Relaxed structures: Rb2MoOBr5

In Rb2MoOBr5, one Mo atom in 4 was replaced by V or Ta. All runs used one cell of 36 atoms, in which the atoms and the lattice relaxed.

Rb2MoOBr5 (I4mm), spin-polarized, relaxed in PBEsol:
{"group": "I4mm", "cell": {"a": 7.396, "c": 10.119}, "sites": [["Br", "2a", 0, 0, 0.4938], ["Br", "8c", 0.242, 0.242, 0.2495], ["Mo", "2a", 0, 0, 0.2263], ["O", "2a", 0, 0, 0.06], ["Rb", "4b", 0, 0.5, 0.499]]}

Rb2MoOBr5 (I4mm), spin-polarized, relaxed in r2SCAN:
{"group": "I4mm", "cell": {"a": 7.521, "c": 10.217}, "sites": [["Br", "2a", 0, 0, 0.4935], ["Br", "8c", 0.2404, 0.2404, 0.2488], ["Mo", "2a", 0, 0, 0.2271], ["O", "2a", 0, 0, 0.0631], ["Rb", "4b", 0, 0.5, 0.4986]]}

Rb2MoOBr5 (I4mm), spin-polarized, relaxed in r2SCAN+rVV10:
{"group": "I4mm", "cell": {"a": 7.396, "c": 10.014}, "sites": [["Br", "2a", 0, 0, 0.4966], ["Br", "8c", 0.2436, 0.2436, 0.2495], ["Mo", "2a", 0, 0, 0.2256], ["O", "2a", 0, 0, 0.0579], ["Rb", "4b", 0, 0.5, 0.499]]}

V substituting for Mo in Rb2MoOBr5 (I4mm), 1 in 4, spin-polarized, relaxed in HSE06:
{"group": "I4mm", "cell": {"a": 10.679, "c": 20.981}, "sites": [["Br", "2a", 0, 0, 0.2581], ["Br", "2a", 0, 0, 0.7553], ["Br", "4b", 0, 0.5, 0.0058], ["Br", "8d", 0, 0.2309, 0.3784], ["Br", "8d", 0, 0.2387, 0.8743], ["Br", "8d", 0, 0.2618, 0.1252], ["Br", "8d", 0, 0.2619, 0.6253], ["Mo", "2a", 0, 0, 0.8845], ["Mo", "4b", 0, 0.5, 0.136], ["O", "2a", 0, 0, 0.4626], ["O", "2a", 0, 0, 0.9636], ["O", "4b", 0, 0.5, 0.2151], ["Rb", "8c", 0.2461, 0.2461, 0.2507], ["Rb", "8c", 0.2498, 0.2498, 0.0015], ["V", "2a", 0, 0, 0.3885]]}

V substituting for Mo in Rb2MoOBr5 (I4mm), 1 in 4, spin-polarized, relaxed in PBEsol:
{"group": "I4mm", "cell": {"a": 10.316, "c": 20.593}, "sites": [["Br", "2a", 0, 0, 0.2544], ["Br", "2a", 0, 0, 0.755], ["Br", "4b", 0, 0.5, 0.005], ["Br", "8d", 0, 0.2398, 0.3759], ["Br", "8d", 0, 0.2449, 0.8752], ["Br", "8d", 0, 0.2554, 0.6259], ["Br", "8d", 0, 0.256, 0.1246], ["Mo", "2a", 0, 0, 0.8866], ["Mo", "4b", 0, 0.5, 0.1368], ["O", "2a", 0, 0, 0.4646], ["O", "2a", 0, 0, 0.9683], ["O", "4b", 0, 0.5, 0.2186], ["Rb", "8c", 0.245, 0.245, 0.2525], ["Rb", "8c", 0.2452, 0.2452, 0.4987], ["V", "2a", 0, 0, 0.3874]]}

V substituting for Mo in Rb2MoOBr5 (I4mm), 1 in 4, spin-polarized, relaxed in r2SCAN:
{"group": "I4mm", "cell": {"a": 10.537, "c": 20.662}, "sites": [["Br", "2a", 0, 0, 0.2558], ["Br", "2a", 0, 0, 0.7539], ["Br", "4b", 0, 0.5, 0.004], ["Br", "8d", 0, 0.2355, 0.3776], ["Br", "8d", 0, 0.2427, 0.8747], ["Br", "8d", 0, 0.2579, 0.6255], ["Br", "8d", 0, 0.2579, 0.1251], ["Mo", "2a", 0, 0, 0.8852], ["Mo", "4b", 0, 0.5, 0.1365], ["O", "2a", 0, 0, 0.4643], ["O", "2a", 0, 0, 0.9664], ["O", "4b", 0, 0.5, 0.2177], ["Rb", "8c", 0.2467, 0.2467, 0.2504], ["Rb", "8c", 0.2492, 0.2492, 0.5012], ["V", "2a", 0, 0, 0.3879]]}

V substituting for Mo in Rb2MoOBr5 (I4mm), 1 in 4, spin-polarized, relaxed in r2SCAN+rVV10:
{"group": "I4mm", "cell": {"a": 10.364, "c": 20.233}, "sites": [["Br", "2a", 0, 0, 0.2539], ["Br", "2a", 0, 0, 0.7524], ["Br", "4b", 0, 0.5, 0.0025], ["Br", "8d", 0, 0.2387, 0.377], ["Br", "8d", 0, 0.2459, 0.8745], ["Br", "8d", 0, 0.2547, 0.6254], ["Br", "8d", 0, 0.2549, 0.1247], ["Mo", "2a", 0, 0, 0.8861], ["Mo", "4b", 0, 0.5, 0.1374], ["O", "2a", 0, 0, 0.4662], ["O", "2a", 0, 0, 0.9691], ["O", "4b", 0, 0.5, 0.2204], ["Rb", "8c", 0.2473, 0.2473, 0.2503], ["Rb", "8c", 0.2491, 0.2491, 0.501], ["V", "2a", 0, 0, 0.3881]]}

Ta substituting for Mo in Rb2MoOBr5 (I4mm), 1 in 4, spin-polarized, relaxed in HSE06:
{"group": "I4mm", "cell": {"a": 10.693, "c": 21.134}, "sites": [["Br", "2a", 0, 0, 0.2534], ["Br", "2a", 0, 0, 0.7571], ["Br", "4b", 0, 0.5, 0.0073], ["Br", "8d", 0, 0.2378, 0.876], ["Br", "8d", 0, 0.2399, 0.3742], ["Br", "8d", 0, 0.2619, 0.6263], ["Br", "8d", 0, 0.2626, 0.1255], ["Mo", "2a", 0, 0, 0.8872], ["Mo", "4b", 0, 0.5, 0.1368], ["O", "2a", 0, 0, 0.466], ["O", "2a", 0, 0, 0.9655], ["O", "4b", 0, 0.5, 0.2152], ["Rb", "8c", 0.2446, 0.2446, 0.5023], ["Rb", "8c", 0.2481, 0.2481, 0.7496], ["Ta", "2a", 0, 0, 0.3844]]}

Ta substituting for Mo in Rb2MoOBr5 (I4mm), 1 in 4, spin-polarized, relaxed in PBEsol:
{"group": "I4mm", "cell": {"a": 10.384, "c": 20.605}, "sites": [["Br", "2a", 0, 0, 0.2508], ["Br", "2a", 0, 0, 0.7554], ["Br", "4b", 0, 0.5, 0.0053], ["Br", "8d", 0, 0.2433, 0.8759], ["Br", "8d", 0, 0.2457, 0.3737], ["Br", "8d", 0, 0.2563, 0.626], ["Br", "8d", 0, 0.2571, 0.125], ["Mo", "2a", 0, 0, 0.888], ["Mo", "4b", 0, 0.5, 0.1375], ["O", "2a", 0, 0, 0.469], ["O", "2a", 0, 0, 0.9696], ["O", "4b", 0, 0.5, 0.2192], ["Rb", "8c", 0.2448, 0.2448, 0.5018], ["Rb", "8c", 0.2485, 0.2485, 0.7492], ["Ta", "2a", 0, 0, 0.3845]]}

Ta substituting for Mo in Rb2MoOBr5 (I4mm), 1 in 4, spin-polarized, relaxed in r2SCAN:
{"group": "I4mm", "cell": {"a": 10.564, "c": 20.759}, "sites": [["Br", "2a", 0, 0, 0.2511], ["Br", "2a", 0, 0, 0.7553], ["Br", "4b", 0, 0.5, 0.0051], ["Br", "8d", 0, 0.2415, 0.8762], ["Br", "8d", 0, 0.243, 0.3741], ["Br", "8d", 0, 0.2582, 0.6262], ["Br", "8d", 0, 0.2589, 0.1253], ["Mo", "2a", 0, 0, 0.8877], ["Mo", "4b", 0, 0.5, 0.137], ["O", "2a", 0, 0, 0.4681], ["O", "2a", 0, 0, 0.9683], ["O", "4b", 0, 0.5, 0.2177], ["Rb", "8c", 0.2452, 0.2452, 0.5019], ["Rb", "8c", 0.2487, 0.2487, 0.7494], ["Ta", "2a", 0, 0, 0.3846]]}

Ta substituting for Mo in Rb2MoOBr5 (I4mm), 1 in 4, spin-polarized, relaxed in r2SCAN+rVV10:
{"group": "I4mm", "cell": {"a": 10.389, "c": 20.333}, "sites": [["Br", "2a", 0, 0, 0.2496], ["Br", "2a", 0, 0, 0.7539], ["Br", "4b", 0, 0.5, 0.0035], ["Br", "8d", 0, 0.2447, 0.8762], ["Br", "8d", 0, 0.2464, 0.3738], ["Br", "8d", 0, 0.255, 0.626], ["Br", "8d", 0, 0.2557, 0.1248], ["Mo", "2a", 0, 0, 0.8887], ["Mo", "4b", 0, 0.5, 0.1377], ["O", "2a", 0, 0, 0.4704], ["O", "2a", 0, 0, 0.9711], ["O", "4b", 0, 0.5, 0.2203], ["Rb", "8c", 0.2454, 0.2454, 0.5014], ["Rb", "8c", 0.2486, 0.2486, 0.7493], ["Ta", "2a", 0, 0, 0.3851]]}
